Relaxed structures from a DFT study of MoO(HCl)NCl3 adsorbed on Mo/N-terminated β-Mo2N(001)

They can include metastable forms and reference structures, such as a clean host or a free molecule. Learned potentials proposed many of the starting structures, and made any amorphous part.

A slab (Cl4HMo73N37O), relaxed in rev-vdW-DF2 with the first 72 atoms held:
116
Lattice="12.0037 0 0 -3.0009 9.0027 0 0 0 27.5" pbc="T T F"
Mo 1.511 1.5 6
Mo 7.512 1.5 6
Mo -1.49 4.501 6
Mo 4.511 4.501 6
Mo 1.51 7.502 6
Mo 7.512 7.502 6
N 0.01 0 6.094
N 6.012 0 6.094
N 3.011 3.001 6.094
N 9.013 3.001 6.094
N 0.01 6.002 6.094
N 6.012 6.002 6.094
Mo 4.511 1.5 6.189
Mo 10.513 1.5 6.189
Mo 1.511 4.501 6.189
Mo 7.512 4.501 6.189
Mo -1.49 7.502 6.189
Mo 4.511 7.502 6.189
Mo 3.011 0 7.997
Mo 9.013 0 7.997
Mo 0.01 3.001 7.997
Mo 6.012 3.001 7.997
Mo 3.011 6.002 7.997
Mo 9.013 6.002 7.997
N 1.511 1.5 8.091
N 7.512 1.5 8.091
N -1.49 4.501 8.091
N 4.511 4.501 8.091
N 1.51 7.502 8.091
N 7.512 7.502 8.091
Mo 0.01 0 8.185
Mo 6.012 0 8.185
Mo 3.011 3.001 8.185
Mo 9.013 3.001 8.185
Mo 0.01 6.002 8.185
Mo 6.012 6.002 8.185
Mo 4.511 1.5 9.993
Mo 10.513 1.5 9.993
Mo 1.511 4.501 9.993
Mo 7.512 4.501 9.993
Mo -1.49 7.502 9.993
Mo 4.511 7.502 9.993
N 3.011 0 10.088
N 9.013 0 10.088
N 0.01 3.001 10.088
N 6.012 3.001 10.088
N 3.011 6.002 10.088
N 9.013 6.002 10.088
Mo 1.511 1.5 10.182
Mo 7.512 1.5 10.182
Mo -1.49 4.501 10.182
Mo 4.511 4.501 10.182
Mo 1.51 7.502 10.182
Mo 7.512 7.502 10.182
Mo 0.01 0 11.99
Mo 6.012 0 11.99
Mo 3.011 3.001 11.99
Mo 9.013 3.001 11.99
Mo 0.01 6.002 11.99
Mo 6.012 6.002 11.99
N 4.511 1.5 12.084
N 10.513 1.5 12.084
N 1.511 4.501 12.084
N 7.512 4.501 12.084
N -1.49 7.502 12.084
N 4.511 7.502 12.084
Mo 3.011 0 12.178
Mo 9.013 0 12.178
Mo 0.01 3.001 12.178
Mo 6.012 3.001 12.178
Mo 3.011 6.002 12.178
Mo 9.013 6.002 12.178
N 3.035 2.974 14.05
N 0.068 5.93 13.994
N 3.012 8.992 14.049
Mo 1.492 1.491 14.059
N 9.003 3.005 14.06
N 6.009 6.005 14.07
Mo 1.523 7.466 14.109
N -2.953 8.966 14.076
Mo 4.568 1.542 14.236
Mo 7.504 1.508 14.165
Mo -1.486 4.517 14.157
Mo 4.505 4.491 14.182
Mo -1.486 7.349 14.201
Mo 7.55 7.533 14.187
Mo 10.511 1.519 14.252
Mo 1.531 4.47 14.283
Mo 7.486 4.488 14.265
Mo 4.499 7.494 14.268
Mo 6.031 0.028 16.042
Mo 8.986 0.005 15.986
Mo -0.006 2.993 15.986
Mo 6.017 3.012 15.979
Mo 8.999 2.993 16.047
Mo 3.006 5.992 15.995
N 1.505 1.607 16.13
Mo 3.054 3.014 16.061
Mo -0.003 6.045 16.104
Mo 6.009 6.003 16.058
Mo 8.963 5.964 16.082
Mo 3 0.021 16.168
Mo 11.875 0.097 16.236
N 1.587 7.504 16.227
N 10.509 4.465 16.287
N 7.414 7.524 16.318
N -1.598 7.651 16.27
N 7.506 1.524 16.359
N 4.539 4.51 16.369
O -0.038 6.443 18.163
Mo -1.39 8.102 18.279
Cl 3.356 0.834 18.428
Cl 8.981 6.195 18.547
Cl -0.153 0.777 18.583
H -0.289 5.759 18.812
Cl -1.149 7.858 20.614

A slab (Cl4HMo73N37O), relaxed in rev-vdW-DF2 with the first 72 atoms held:
116
Lattice="12.0037 0 0 -3.0009 9.0027 0 0 0 27.5" pbc="T T F"
Mo 1.511 1.5 6
Mo 7.512 1.5 6
Mo -1.49 4.501 6
Mo 4.511 4.501 6
Mo 1.51 7.502 6
Mo 7.512 7.502 6
N 0.01 0 6.094
N 6.012 0 6.094
N 3.011 3.001 6.094
N 9.013 3.001 6.094
N 0.01 6.002 6.094
N 6.012 6.002 6.094
Mo 4.511 1.5 6.189
Mo 10.513 1.5 6.189
Mo 1.511 4.501 6.189
Mo 7.512 4.501 6.189
Mo -1.49 7.502 6.189
Mo 4.511 7.502 6.189
Mo 3.011 0 7.997
Mo 9.013 0 7.997
Mo 0.01 3.001 7.997
Mo 6.012 3.001 7.997
Mo 3.011 6.002 7.997
Mo 9.013 6.002 7.997
N 1.511 1.5 8.091
N 7.512 1.5 8.091
N -1.49 4.501 8.091
N 4.511 4.501 8.091
N 1.51 7.502 8.091
N 7.512 7.502 8.091
Mo 0.01 0 8.185
Mo 6.012 0 8.185
Mo 3.011 3.001 8.185
Mo 9.013 3.001 8.185
Mo 0.01 6.002 8.185
Mo 6.012 6.002 8.185
Mo 4.511 1.5 9.993
Mo 10.513 1.5 9.993
Mo 1.511 4.501 9.993
Mo 7.512 4.501 9.993
Mo -1.49 7.502 9.993
Mo 4.511 7.502 9.993
N 3.011 0 10.088
N 9.013 0 10.088
N 0.01 3.001 10.088
N 6.012 3.001 10.088
N 3.011 6.002 10.088
N 9.013 6.002 10.088
Mo 1.511 1.5 10.182
Mo 7.512 1.5 10.182
Mo -1.49 4.501 10.182
Mo 4.511 4.501 10.182
Mo 1.51 7.502 10.182
Mo 7.512 7.502 10.182
Mo 0.01 0 11.99
Mo 6.012 0 11.99
Mo 3.011 3.001 11.99
Mo 9.013 3.001 11.99
Mo 0.01 6.002 11.99
Mo 6.012 6.002 11.99
N 4.511 1.5 12.084
N 10.513 1.5 12.084
N 1.511 4.501 12.084
N 7.512 4.501 12.084
N -1.49 7.502 12.084
N 4.511 7.502 12.084
Mo 3.011 0 12.178
Mo 9.013 0 12.178
Mo 0.01 3.001 12.178
Mo 6.012 3.001 12.178
Mo 3.011 6.002 12.178
Mo 9.013 6.002 12.178
Mo 1.525 1.491 14.024
N 3.005 3.003 14.043
N 0.025 5.974 14.046
N -2.947 8.957 14.045
N 6.004 0.008 14.058
N 9.016 2.995 14.104
N 5.981 6.022 14.061
Mo 10.529 1.352 14.219
Mo 7.545 1.533 14.176
Mo 1.552 4.547 14.233
Mo 4.476 4.514 14.165
Mo 7.503 4.526 14.235
Mo 10.469 4.474 14.156
Mo -1.454 7.489 14.243
Mo 1.514 7.504 14.163
Mo 7.511 7.515 14.154
Mo 4.488 1.487 14.259
Mo 4.492 7.501 14.266
Mo 3.032 3.029 16.047
Mo 5.954 2.998 15.979
Mo 0.043 6.015 16.035
Mo 3.026 6.013 15.976
Mo 9.033 6.037 15.979
Mo 0.02 8.984 15.959
Mo 2.995 8.995 16.048
N 1.591 1.466 16.098
Mo -0.028 2.97 16.134
Mo 6.045 5.945 16.05
Mo 5.998 8.995 16.06
N 10.172 1.853 16.224
Mo 8.988 8.973 16.196
N 7.403 1.522 16.282
Mo 8.738 3.29 16.255
N -1.481 4.608 16.268
N 7.502 7.447 16.287
N 4.504 4.529 16.362
N 1.533 7.489 16.36
O 0.128 0.139 18.147
Mo 10.926 1.607 18.11
Cl 9.032 0.015 18.538
Cl 0.718 3.235 18.461
Cl 9.073 3.347 18.727
Cl 11.129 1.384 20.873
H 10.15 2.215 21.071
